Relaxed point defects in SrTa2N4 (Pnma)

Each is one defect in a periodic cell, named by the atoms that it adds and removes. Nearby atoms may have rearranged, and its site needn't be the most stable one. Unless it was free, the lattice is the bulk crystal's, which may come from another functional.

One interstitial N atom (N65Sr16Ta32, charge -1), loosely relaxed in r2SCAN+rVV10:
113
Lattice="-9.8513 -6.2679 0 9.8513 -6.2679 0 0 -6.2679 11.2655" pbc="T T T"
N 6.014 -8.626 0.233
N 6.013 -5.483 0.236
N -3.901 -8.675 0.269
N -3.899 -5.436 0.268
N -0.704 -11.753 0.841
N -0.703 -2.363 0.839
N -0.646 -8.637 0.895
N -0.647 -5.48 0.895
Ta 0.71 -10.151 1.178
Ta -5.655 -8.623 1.231
Ta 4.202 -8.599 1.198
Ta -9.121 -7.051 1.202
Ta 0.698 -7.048 1.181
Ta -5.66 -5.464 1.23
Ta 4.205 -5.482 1.195
Ta 0.71 -3.957 1.18
N 2.029 -11.772 1.662
N 2.05 -8.629 1.661
Sr -2.496 -7.06 1.709
N 2.05 -5.489 1.662
N 2.024 -2.347 1.659
Sr -2.501 -10.188 1.76
Sr 7.346 -7.059 1.753
Sr -2.501 -3.928 1.761
N -5.18 -10.199 2.477
N 4.672 -10.183 2.477
N -5.169 -7.057 2.478
N 4.69 -7.058 2.471
N -0.238 -13.325 3.181
N -0.232 -10.192 3.199
N -0.231 -7.056 3.216
N -0.232 -3.92 3.196
Sr 2.418 -10.188 3.899
Sr -7.42 -7.059 3.906
Sr 2.424 -7.06 3.896
Sr 2.418 -3.931 3.899
N -2.899 -11.758 4.024
N -2.894 -8.629 4.006
N 6.954 -8.627 4.025
N -2.897 -5.49 4.005
Ta -0.679 -11.754 4.455
Ta -4.218 -10.173 4.468
Ta 5.631 -10.175 4.466
Ta -0.698 -8.623 4.456
Ta 9.171 -8.627 4.453
Ta -4.197 -7.043 4.458
Ta 5.64 -7.043 4.47
Ta -0.698 -5.49 4.457
N 4.233 -11.764 4.816
N -5.621 -8.624 4.818
N 4.228 -8.627 4.825
N 4.226 -5.491 4.824
N 1.104 -11.757 5.408
N -8.747 -8.625 5.408
N 1.099 -8.611 5.418
N 1.099 -5.503 5.418
N -1.075 -13.326 5.854
N -1.078 -10.186 5.854
N 8.773 -10.199 5.855
N -1.101 -7.056 5.872
N -4.242 -13.322 6.468
N -4.245 -10.183 6.466
N 5.603 -10.2 6.466
N -4.229 -7.056 6.466
Ta 0.715 -13.331 6.829
Ta -5.653 -11.777 6.823
Ta 4.212 -11.778 6.813
Ta -9.138 -10.201 6.833
Ta 0.717 -10.189 6.833
Ta -5.645 -8.638 6.816
Ta 4.197 -8.638 6.828
Ta 0.694 -7.062 6.825
Sr -2.437 -14.931 7.291
N 2.896 -13.325 7.269
Sr -2.436 -11.719 7.295
N -6.953 -10.194 7.278
N 2.898 -10.188 7.276
N 2.895 -7.057 7.293
Sr 7.429 -11.755 7.398
Sr -2.422 -8.624 7.395
N 0.308 -14.917 8.075
N 0.31 -11.737 8.075
N 0.236 -8.626 8.09
N 0.236 -5.492 8.09
N -4.692 -11.761 8.84
N 5.158 -11.764 8.828
N -4.694 -8.618 8.825
N 5.157 -8.626 8.835
N -1.736 -13.328 9.032
Sr 2.5 -14.889 9.53
Sr -7.365 -11.753 9.541
Sr 2.502 -11.762 9.528
Sr 2.485 -8.63 9.544
N -2.033 -16.436 9.647
N -2.031 -10.213 9.647
N -2.043 -7.057 9.646
Ta -0.724 -14.883 10.061
Ta -4.274 -13.337 10.118
Ta 5.631 -13.342 10.084
Ta -0.721 -11.774 10.058
Ta 9.123 -11.755 10.126
Ta -4.243 -10.211 10.126
Ta 5.612 -10.199 10.122
Ta -0.731 -8.637 10.124
N 0.68 -16.456 10.446
N -2.156 -13.324 10.407
N 0.678 -10.196 10.446
N 0.702 -13.326 10.46
N 0.68 -7.057 10.458
N -6.036 -13.329 11.073
N 3.829 -13.329 11.065
N -6.052 -10.178 11.063
N 3.799 -10.214 11.064

One interstitial N atom (N65Sr16Ta32, charge -3), loosely relaxed in r2SCAN+rVV10:
113
Lattice="-9.8513 -6.2679 0 9.8513 -6.2679 0 0 -6.2679 11.2655" pbc="T T T"
N -3.82 -8.616 0.16
N 5.993 -8.616 0.203
N -3.816 -5.469 0.214
N 6.036 -5.49 0.215
N -0.699 -11.732 0.837
N -0.696 -8.621 0.812
N -0.7 -5.502 0.84
N -0.79 -2.352 0.813
N 2.196 -2.348 0.913
Ta -5.697 -8.608 1.104
Ta 0.704 -10.201 1.158
Ta 4.179 -8.604 1.195
Ta 0.71 -7.009 1.168
Ta -5.639 -5.496 1.164
Ta 4.214 -5.446 1.159
Ta -9.14 -7.126 1.327
Ta 0.702 -3.817 1.326
N 2.039 -8.62 1.635
N 2.016 -11.78 1.666
Sr -2.506 -10.179 1.74
Sr -2.507 -7.059 1.736
Sr 7.307 -7.036 1.724
N 2.016 -5.458 1.663
Sr -2.55 -3.933 1.729
N -5.185 -10.175 2.438
N 4.674 -10.18 2.443
N -5.187 -7.058 2.439
N 4.676 -7.055 2.445
N 0.993 -2.343 2.803
N -0.463 -13.091 3.13
N -0.459 -4.139 3.131
N -0.247 -10.146 3.201
N -0.246 -7.085 3.2
Sr 2.406 -10.187 3.885
Sr 2.408 -7.052 3.891
N -2.928 -11.732 4.011
N -2.909 -8.617 3.989
N 6.956 -8.617 3.974
Sr -7.399 -7.014 3.987
N -2.926 -5.504 4.013
Sr 2.45 -3.955 3.978
Ta 9.318 -8.613 4.249
Ta -0.701 -8.615 4.437
Ta -0.764 -11.737 4.488
Ta -4.213 -10.173 4.454
Ta 5.647 -10.154 4.458
Ta 5.651 -7.052 4.455
Ta -4.215 -7.036 4.451
Ta -0.768 -5.49 4.49
N 4.242 -11.737 4.816
N -5.623 -8.62 4.818
N 4.232 -8.619 4.811
N 4.241 -5.497 4.816
N 1.089 -11.73 5.428
N 1.098 -8.618 5.412
N 1.09 -5.503 5.43
N -8.75 -8.617 5.46
N -1.077 -13.31 5.836
N 8.772 -10.192 5.837
N -1.112 -10.163 5.903
N -1.111 -7.072 5.901
N -4.219 -13.319 6.453
N -4.227 -10.182 6.456
N 5.632 -10.181 6.454
N -4.226 -7.049 6.455
Ta 0.669 -13.313 6.813
Ta -5.63 -11.768 6.812
Ta 4.221 -11.763 6.813
Ta -9.18 -10.196 6.808
Ta 0.686 -10.182 6.821
Ta -5.645 -8.631 6.816
Ta 4.199 -8.631 6.833
Ta 0.685 -7.057 6.824
Sr -2.398 -14.883 7.297
N 2.905 -13.314 7.261
N -6.946 -10.186 7.264
N 2.911 -10.185 7.282
N 2.91 -7.049 7.28
Sr -2.42 -11.753 7.409
Sr 7.433 -11.747 7.408
Sr -2.426 -8.615 7.395
N 0.22 -14.886 8.103
N 0.239 -11.76 8.085
N 0.242 -8.618 8.073
N 0.239 -5.478 8.085
N 5.178 -11.761 8.796
N -4.673 -11.742 8.795
N -4.7 -8.617 8.807
N 5.171 -8.619 8.779
Sr 2.485 -14.883 9.523
Sr -7.358 -11.76 9.514
Sr 2.493 -11.738 9.515
N -2.029 -16.445 9.606
N -2.024 -13.321 9.605
N -2.056 -10.188 9.618
Sr 2.482 -8.616 9.585
N -2.059 -7.043 9.62
Ta -0.749 -14.893 10.066
Ta -4.184 -13.337 10.052
Ta 5.628 -13.34 10.082
Ta 9.16 -11.814 10.13
Ta -0.693 -11.711 10.129
Ta -4.226 -10.196 10.086
Ta 5.673 -10.197 10.053
Ta -0.708 -8.632 10.116
N 0.705 -16.46 10.442
N 0.703 -13.306 10.447
N 0.64 -10.181 10.432
N 0.642 -7.053 10.435
N 3.817 -13.312 11.038
N -5.957 -13.246 10.99
N 3.891 -10.257 10.992
N -6.034 -10.196 11.035

One interstitial N atom (N65Sr16Ta32, charge +2, atomic moments summing to 0.7 μB), loosely relaxed in r2SCAN+rVV10:
113
Lattice="-9.8513 -6.2679 0 9.8513 -6.2679 0 0 -6.2679 11.2655" pbc="T T T"
N -3.822 -8.627 0.201
N 6.01 -8.623 0.206
N -3.818 -5.498 0.219
N 6 -5.511 0.189
N -0.646 -11.767 0.783
N -0.697 -5.504 0.84
N -0.694 -2.355 0.816
Ta 1.005 -10.238 1.051
Ta -9.153 -7.053 1.125
Ta -5.623 -8.612 1.161
Ta 4.234 -8.604 1.225
Ta -5.586 -5.498 1.183
Ta 4.216 -5.475 1.169
Ta 0.719 -3.877 1.161
N -0.557 -8.751 1.334
Ta 0.749 -6.99 1.253
N 2.084 -11.837 1.606
Sr -2.576 -10.275 1.634
N 2.105 -8.615 1.649
N 2.039 -5.48 1.634
N 2.032 -2.374 1.608
Sr 7.348 -7.071 1.734
Sr -2.507 -3.924 1.731
Sr -2.509 -7.085 1.775
N -5.148 -10.19 2.441
N -5.153 -7.067 2.449
N 4.703 -10.193 2.461
N 4.694 -7.043 2.455
N -0.673 -9.167 2.666
N -0.046 -10.358 2.962
N -0.256 -13.301 3.179
N -0.168 -6.854 3.217
N -0.246 -3.873 3.167
Sr -7.443 -7.047 3.839
Sr 2.428 -10.176 3.926
Sr 2.418 -7.027 3.929
Sr 2.426 -3.916 3.863
N -2.883 -11.725 3.977
N 6.948 -8.605 4.017
N -2.895 -5.468 4.012
N -2.952 -8.582 4.087
Ta -4.216 -10.132 4.441
Ta 5.637 -10.149 4.449
Ta 9.158 -8.646 4.436
Ta -0.766 -5.446 4.437
Ta -0.806 -11.87 4.49
Ta -4.25 -7.02 4.475
Ta 5.626 -7.025 4.455
Ta -0.783 -8.487 4.589
N 4.21 -11.742 4.807
N -5.653 -8.609 4.8
N 4.227 -8.598 4.804
N 4.226 -5.47 4.8
N 1.073 -11.751 5.417
N -8.764 -8.603 5.413
N 1.064 -8.597 5.411
N 1.083 -5.454 5.455
N -1.117 -13.276 5.832
N -1.109 -10.148 5.818
N 8.749 -10.129 5.858
N -1.124 -7.007 5.859
N -4.262 -13.292 6.453
N -4.265 -10.169 6.457
N 5.583 -10.177 6.456
N -4.275 -7.044 6.473
Ta 0.779 -13.213 6.772
Ta -5.641 -11.73 6.789
Ta 4.189 -11.734 6.807
Ta -9.132 -10.204 6.754
Ta 0.663 -10.138 6.815
Ta -5.673 -8.617 6.794
Ta 4.177 -8.619 6.807
Ta 0.754 -7.007 6.866
N 2.866 -10.166 7.247
Sr -2.479 -14.854 7.291
N 2.848 -13.306 7.285
N -6.979 -10.167 7.274
N 2.853 -7.04 7.263
Sr -2.441 -11.728 7.4
Sr 7.406 -11.726 7.376
Sr -2.479 -8.601 7.399
N 0.148 -14.859 8.065
N 0.23 -11.758 8.087
N 0.216 -8.612 8.081
N 0.227 -5.475 8.083
N -4.697 -11.755 8.813
N 5.137 -11.756 8.801
N -4.717 -8.634 8.815
N 5.143 -8.62 8.795
Sr 2.534 -14.877 9.518
Sr -7.34 -11.769 9.496
Sr 2.461 -11.773 9.538
Sr 2.494 -8.638 9.528
N -2.045 -16.456 9.63
N -2.04 -13.34 9.601
N -2.05 -10.203 9.642
N -2.037 -7.058 9.624
Ta -0.644 -14.886 9.798
Ta 5.611 -10.201 10.035
Ta -4.218 -13.338 10.071
Ta 5.602 -13.339 10.092
Ta -0.773 -11.765 10.125
Ta 9.094 -11.76 10.08
Ta -4.25 -10.195 10.08
Ta -0.732 -8.624 10.073
N 0.68 -16.405 10.388
N 0.665 -10.209 10.432
N 0.691 -7.076 10.406
N 0.61 -13.43 10.529
N -6.009 -13.334 11.041
N 3.83 -10.198 11.036
N 3.817 -13.327 11.05
N -6.054 -10.206 11.061

One interstitial Sr atom (N64Sr17Ta32, charge +2), loosely relaxed in r2SCAN+rVV10:
113
Lattice="-9.8513 -6.2679 0 9.8513 -6.2679 0 0 -6.2679 11.2655" pbc="T T T"
N -3.852 -8.605 0.2
N 6.067 -8.61 0.225
N -3.852 -5.499 0.201
N 6.064 -5.492 0.223
Ta 2.185 -7.053 0.468
N -0.834 -8.832 0.734
N -0.838 -5.273 0.736
N -0.676 -11.743 0.811
N -0.675 -2.363 0.81
Ta 0.63 -10.241 1.075
Ta -5.686 -8.578 1.148
Ta -5.682 -5.506 1.145
Ta 0.628 -3.862 1.074
Ta -9.089 -7.049 1.176
Ta 4.405 -8.739 1.28
Ta 4.4 -5.358 1.282
N 2.027 -11.758 1.623
N 2.174 -8.634 1.619
N 2.175 -5.472 1.617
N 2.027 -2.351 1.62
Sr -2.693 -7.055 1.731
Sr 7.395 -7.053 1.743
Sr -2.511 -10.183 1.8
Sr 0.141 -7.052 1.832
Sr -2.511 -3.922 1.802
N -5.187 -7.053 2.435
N 4.724 -7.052 2.416
N 4.714 -10.248 2.465
N -5.137 -10.124 2.465
N -0.24 -13.321 3.166
N -0.276 -10.121 3.251
N -0.275 -3.983 3.251
N -0.921 -7.051 3.609
Sr 2.365 -10.171 3.869
Sr -7.451 -7.055 3.896
Sr 2.364 -3.938 3.87
N -2.919 -11.756 4.005
N 6.934 -8.621 4.009
Sr 2.442 -7.056 3.988
N -3.008 -8.645 4.06
N -3.008 -5.462 4.058
Ta -0.703 -11.77 4.462
Ta -4.234 -10.202 4.492
Ta 5.619 -10.158 4.499
Ta 9.148 -8.6 4.46
Ta -4.234 -7.045 4.46
Ta 5.665 -7.045 4.464
Ta -0.84 -8.707 4.586
Ta -0.84 -5.395 4.585
N 4.164 -11.742 4.79
N -5.686 -8.635 4.789
N 4.196 -8.611 4.804
N 4.197 -5.501 4.803
N 1.075 -11.742 5.403
N -8.777 -8.629 5.404
N 1.018 -8.588 5.437
N 1.018 -5.515 5.437
N -1.104 -13.322 5.838
N -1.15 -10.247 5.919
N 8.703 -10.131 5.923
N -1.191 -7.055 6.132
N -4.24 -13.321 6.448
N -4.275 -10.179 6.469
N 5.578 -10.195 6.472
N -4.288 -7.053 6.453
Ta 4.187 -11.766 6.736
Ta -5.666 -8.63 6.735
Ta 0.7 -13.331 6.825
Ta -5.679 -11.783 6.806
Ta -9.154 -10.191 6.829
Ta 0.699 -10.2 6.828
Ta 4.168 -8.611 6.805
Ta 0.575 -7.061 6.838
N 2.861 -13.319 7.244
N -6.985 -10.2 7.235
N 2.864 -10.174 7.238
N 2.924 -7.054 7.29
Sr -2.448 -14.866 7.374
Sr -2.446 -11.775 7.374
Sr 7.37 -11.714 7.412
Sr -2.481 -8.662 7.411
N 0.244 -14.887 8.071
N 0.242 -11.758 8.068
N 0.244 -8.664 8.132
N 0.245 -5.446 8.132
N 5.177 -11.763 8.834
N -4.692 -11.749 8.814
N -4.671 -8.613 8.831
N 5.158 -8.629 8.814
Sr 2.549 -15.01 9.311
Sr 2.547 -11.637 9.313
Sr -7.347 -11.776 9.506
Sr 2.503 -8.598 9.507
N -2.014 -16.466 9.599
N -2.021 -13.321 9.627
N -2.019 -10.177 9.601
N -2.035 -7.053 9.597
Ta 5.742 -13.332 9.999
Ta 9.151 -11.747 10.03
Ta -0.702 -8.614 10.03
Ta -0.747 -14.901 10.081
Ta -4.205 -13.337 10.066
Ta -0.745 -11.733 10.083
Ta -4.209 -10.224 10.077
Ta 5.634 -10.175 10.083
N 0.738 -16.461 10.402
N 0.776 -13.323 10.402
N 0.736 -10.186 10.402
N 0.689 -7.055 10.439
N 3.861 -13.327 10.919
N -6.04 -13.322 11.033
N -5.993 -10.18 11.056
N 3.858 -10.199 11.058

One interstitial Ta atom (N64Sr16Ta33, charge +5), loosely relaxed in r2SCAN+rVV10:
113
Lattice="-9.8513 -6.2679 0 9.8513 -6.2679 0 0 -6.2679 11.2655" pbc="T T T"
Ta 2.205 -2.358 0.022
N 5.971 -8.618 0.186
N -3.898 -5.503 0.199
N 5.954 -5.464 0.198
N -3.675 -8.617 0.276
N -0.705 -11.754 0.777
N -0.646 -8.619 0.848
N -0.705 -5.483 0.778
N -0.78 -2.354 0.88
Ta 0.772 -10.135 1.167
Ta 4.189 -8.61 1.167
Ta 0.776 -7.094 1.169
Ta -5.659 -5.477 1.219
Ta 4.193 -5.482 1.216
Ta -5.236 -8.615 1.36
Ta -9.379 -6.853 1.436
Ta 0.465 -4.109 1.441
N 2.057 -8.62 1.645
N 1.995 -11.763 1.69
Sr 7.258 -7.062 1.698
N 1.995 -5.475 1.69
Sr -2.598 -3.91 1.694
Sr -2.431 -10.243 1.761
Sr -2.43 -6.994 1.761
N 1.973 -2.353 1.853
N 4.678 -10.199 2.411
N 4.678 -7.035 2.41
N -5.093 -10.253 2.467
N -5.093 -6.981 2.467
N -0.266 -13.334 3.244
N -0.224 -10.203 3.168
N -0.223 -7.031 3.168
N -0.266 -3.9 3.246
Sr 2.425 -10.208 3.927
N 6.969 -8.62 3.933
Sr 2.424 -7.031 3.927
N -2.865 -11.76 3.984
N -2.866 -8.62 3.958
Sr -7.398 -7.062 3.961
N -2.865 -5.479 3.983
Sr 2.453 -3.91 3.961
Ta 5.686 -10.226 4.392
Ta -0.707 -8.616 4.388
Ta 5.683 -7.003 4.396
Ta -0.729 -11.716 4.482
Ta -4.152 -10.169 4.499
Ta -4.152 -7.059 4.5
Ta -0.73 -5.517 4.485
Ta 9.035 -8.615 4.556
N 4.258 -8.618 4.66
N 4.281 -11.765 4.781
N -5.567 -8.619 4.794
N 4.28 -5.473 4.781
N 1.06 -11.771 5.43
N 1.055 -8.618 5.388
N 1.059 -5.465 5.431
N 1.072 -14.887 5.46
N -1.121 -10.189 5.827
N -1.122 -7.048 5.826
N -1.115 -13.331 5.881
N 8.736 -10.176 5.882
N -4.201 -13.347 6.397
N 5.653 -10.159 6.395
N -4.207 -10.178 6.472
Ta 4.353 -8.627 6.546
N -4.207 -7.059 6.471
Ta 0.711 -13.339 6.818
Ta -5.672 -11.755 6.78
Ta 4.178 -11.763 6.78
Ta -9.142 -10.17 6.818
Ta 0.666 -10.182 6.767
Ta -5.608 -8.627 6.8
Ta 0.666 -7.057 6.767
N 2.905 -10.204 7.053
N 2.9 -7.029 7.056
N 2.901 -13.313 7.231
N -6.948 -10.19 7.231
Sr -2.4 -14.886 7.442
Sr -2.457 -11.753 7.353
Sr 7.394 -11.752 7.354
Sr -2.392 -8.618 7.425
N 0.243 -14.887 8.113
N 0.243 -11.727 8.127
N 0.253 -8.619 8.052
N 0.243 -5.512 8.127
N -4.714 -11.802 8.81
N 5.139 -11.706 8.808
N -4.69 -8.619 8.81
Sr 2.664 -8.618 8.795
N 5.248 -8.618 8.85
Sr 2.508 -14.887 9.466
Sr -7.354 -11.794 9.535
Sr 2.499 -11.714 9.533
N -2.026 -16.486 9.633
N -2.021 -13.289 9.634
N -1.958 -10.19 9.67
N -1.959 -7.045 9.672
Ta -4.167 -13.311 10.044
Ta -0.725 -11.773 9.982
Ta 9.126 -11.72 9.983
Ta 5.688 -10.205 10.041
Ta -0.655 -14.878 10.12
Ta 5.567 -13.326 10.086
Ta -4.292 -10.192 10.086
Ta -0.723 -8.616 10.188
N 0.701 -16.448 10.443
N 0.703 -13.326 10.444
N 0.907 -10.03 10.573
N 0.91 -7.216 10.579
N 3.796 -13.31 11.028
N -6.057 -10.197 11.026
N -6.066 -13.502 11.071
N 3.784 -10.011 11.07

N in place of one Sr atom (N65Sr15Ta32, charge +1), loosely relaxed in r2SCAN+rVV10:
112
Lattice="-9.8513 -6.2679 0 9.8513 -6.2679 0 0 -6.2679 11.2655" pbc="T T T"
N -3.863 -8.615 0.206
N 5.996 -8.623 0.214
N -3.851 -5.508 0.201
N 6 -5.49 0.217
N -0.681 -11.773 0.783
N -0.668 -5.499 0.837
N -0.671 -2.361 0.839
N -0.665 -8.628 0.864
Ta -9.149 -7.033 1.107
Ta 0.727 -10.205 1.166
Ta -5.641 -8.624 1.199
Ta 4.193 -8.571 1.168
Ta 0.755 -7.048 1.186
Ta -5.673 -5.501 1.152
Ta 4.209 -5.463 1.196
Ta 0.735 -3.909 1.17
N 2.041 -11.766 1.65
Sr -2.476 -3.937 1.648
N 2.035 -2.359 1.634
Sr -2.486 -10.203 1.705
N 2.045 -8.639 1.665
Sr -2.492 -7.072 1.713
Sr 7.342 -7.058 1.714
N 2.045 -5.494 1.668
N 4.717 -10.195 2.435
N -5.157 -10.194 2.463
N 4.678 -7.072 2.477
N -5.186 -7.048 2.462
N -0.277 -13.344 3.209
N -0.239 -10.218 3.186
N -0.222 -7.06 3.17
N -0.28 -3.914 3.238
Sr 2.432 -10.209 3.93
N 6.971 -8.608 3.924
Sr -7.451 -7.061 3.905
Sr 2.444 -7.077 3.931
N -2.87 -5.513 3.867
Sr 2.38 -3.935 3.902
N -2.896 -11.75 4.011
N -2.903 -8.631 3.97
Ta 5.619 -10.164 4.236
Ta -4.21 -10.152 4.425
Ta 9.061 -8.605 4.368
Ta -4.195 -7.014 4.422
Ta -0.756 -5.599 4.398
Ta -0.722 -11.763 4.451
Ta -0.705 -8.666 4.463
Ta 5.669 -7.026 4.494
N -5.654 -8.628 4.77
N 4.239 -5.498 4.809
N 4.324 -11.681 4.851
N 4.336 -8.716 4.916
N 1.069 -11.77 5.421
N -8.885 -8.703 5.448
N 1.103 -8.649 5.418
N 1.026 -5.462 5.429
N -1.084 -7.086 5.781
N -1.141 -13.304 5.884
N -1.097 -10.16 5.877
N 8.501 -10.317 6.001
N 6.236 -10.61 6.342
N -4.262 -7.125 6.411
N -4.232 -13.297 6.487
N -4.245 -10.164 6.454
N 7.458 -10.963 6.646
Ta 0.623 -13.325 6.814
Ta -5.592 -11.645 6.805
Ta 0.683 -10.175 6.812
Ta -5.637 -8.542 6.752
Ta 0.63 -7.023 6.813
Ta 4.326 -11.793 6.897
Ta -9.08 -10.207 6.882
Ta 4.134 -8.47 6.916
N 2.929 -13.297 7.242
N 2.862 -7.054 7.244
N -7.019 -10.216 7.28
N 3.048 -10.199 7.259
Sr -2.424 -11.667 7.41
Sr -2.428 -8.339 7.42
Sr -2.421 -14.849 7.508
N 0.222 -14.902 8.095
N 0.24 -11.756 8.095
N 0.232 -8.624 8.086
N 0.25 -5.507 8.118
N -4.701 -11.754 8.81
N 5.132 -11.76 8.831
N 5.154 -8.651 8.766
N -4.698 -8.612 8.818
Sr 2.512 -14.882 9.503
Sr -7.373 -11.765 9.519
Sr 2.5 -11.756 9.514
Sr 2.488 -8.642 9.568
N -2.034 -13.314 9.671
N -2.031 -10.198 9.675
N -2.042 -7.094 9.745
N -2.048 -16.413 9.767
Ta 9.036 -11.771 9.979
Ta -0.679 -14.927 10.148
Ta -4.213 -13.293 10.109
Ta 5.638 -13.318 10.082
Ta -0.72 -11.795 10.105
Ta -4.247 -10.164 10.069
Ta 5.647 -10.207 10.073
Ta -0.718 -8.66 10.097
N 0.701 -16.442 10.441
N 0.699 -7.071 10.417
N 0.713 -13.325 10.455
N 0.716 -10.196 10.46
N -6.031 -10.197 11.041
N -6.03 -13.322 11.053
N 3.823 -13.33 11.065
N 3.835 -10.2 11.066

N in place of one Sr atom (N65Sr15Ta32, charge -1), loosely relaxed in r2SCAN+rVV10:
112
Lattice="-9.8513 -6.2679 0 9.8513 -6.2679 0 0 -6.2679 11.2655" pbc="T T T"
N -3.847 -8.579 0.229
N 5.991 -8.563 0.196
N -3.826 -5.468 0.217
N 6 -5.52 0.188
N -0.66 -11.749 0.797
N -0.683 -5.475 0.831
N -0.685 -2.316 0.808
N -0.667 -8.593 0.855
Ta -9.164 -7.017 1.076
Ta 0.709 -10.223 1.198
Ta -5.641 -8.562 1.187
Ta 4.183 -8.604 1.233
Ta 0.712 -7.056 1.201
Ta -5.62 -5.445 1.158
Ta 4.183 -5.414 1.219
Ta 0.72 -3.885 1.287
N 2.041 -11.732 1.624
N 2.042 -2.349 1.641
Sr -2.493 -10.185 1.684
N 2.056 -8.602 1.653
Sr 7.345 -7.035 1.725
N 2.049 -5.457 1.669
Sr -2.495 -3.891 1.711
Sr -2.493 -7.039 1.755
N -5.151 -10.186 2.44
N 4.693 -10.166 2.436
N -5.171 -7.041 2.444
N 4.67 -7.039 2.43
N -0.213 -3.877 3.142
N -0.246 -13.297 3.187
N -0.223 -10.186 3.159
N -0.231 -7.032 3.176
Sr 2.437 -10.197 3.91
Sr -7.446 -7.045 3.861
Sr 2.425 -7.043 3.901
N -2.893 -5.483 3.93
Sr 2.445 -3.927 3.936
N -2.885 -11.75 3.98
N -2.887 -8.613 3.981
N 6.963 -8.622 3.97
Ta -0.721 -11.816 4.45
Ta -0.691 -8.668 4.429
Ta 9.148 -8.656 4.427
Ta -4.228 -7.027 4.446
Ta -4.168 -10.166 4.463
Ta 5.663 -10.188 4.455
Ta 5.662 -7.047 4.477
Ta -0.812 -5.558 4.552
N 4.262 -11.746 4.781
N -5.618 -8.622 4.776
N 4.241 -8.61 4.782
N 4.258 -5.49 4.803
N 1.082 -11.756 5.421
N -8.75 -8.615 5.403
N 1.105 -8.624 5.404
N 1.092 -5.49 5.425
N -1.099 -10.15 5.849
N -1.074 -7.048 5.813
N -1.074 -3.911 5.802
N -1.105 -13.318 5.855
N -4.212 -10.168 6.448
N 5.603 -10.174 6.437
N -4.267 -7.063 6.435
N -4.202 -13.333 6.458
Ta 0.702 -13.288 6.816
Ta -5.618 -11.761 6.799
Ta 4.365 -11.774 6.827
Ta -9.16 -10.154 6.783
Ta 0.7 -10.151 6.8
Ta -5.674 -8.619 6.778
Ta 4.202 -8.65 6.777
Ta 0.731 -6.995 6.794
N 2.894 -13.311 7.249
N -6.948 -10.191 7.233
N 2.891 -10.167 7.241
N 2.905 -7.039 7.246
Sr -2.415 -15.111 7.403
Sr -2.413 -11.746 7.38
Sr -2.443 -8.449 7.353
N 0.231 -14.897 8.077
N 0.231 -11.749 8.088
N 0.227 -8.597 8.08
N 0.364 -5.473 8.094
N -2.083 -6.256 8.648
N -4.677 -11.737 8.807
N 5.096 -11.724 8.833
N -4.719 -8.624 8.802
N 5.17 -8.619 8.815
Sr 2.48 -14.901 9.488
Sr -7.325 -11.742 9.51
Sr 2.48 -11.727 9.468
Sr 2.554 -8.599 9.489
N -2.037 -13.305 9.64
N -2.01 -10.173 9.656
N -2.053 -7.051 9.658
N -2.049 -16.339 9.821
Ta 9.161 -11.644 9.908
Ta -0.691 -14.892 10.122
Ta -4.204 -13.355 10.09
Ta 5.431 -13.342 10.127
Ta -0.734 -11.831 10.109
Ta -4.218 -10.189 10.052
Ta 5.613 -10.226 10.059
Ta -0.554 -8.796 10.08
N 0.694 -16.427 10.426
N 0.704 -13.287 10.448
N 0.723 -10.18 10.45
N 0.724 -7.052 10.389
N -6.022 -13.31 11.039
N 3.731 -13.325 11.019
N -6.015 -10.189 11.04
N 3.83 -10.182 11.049
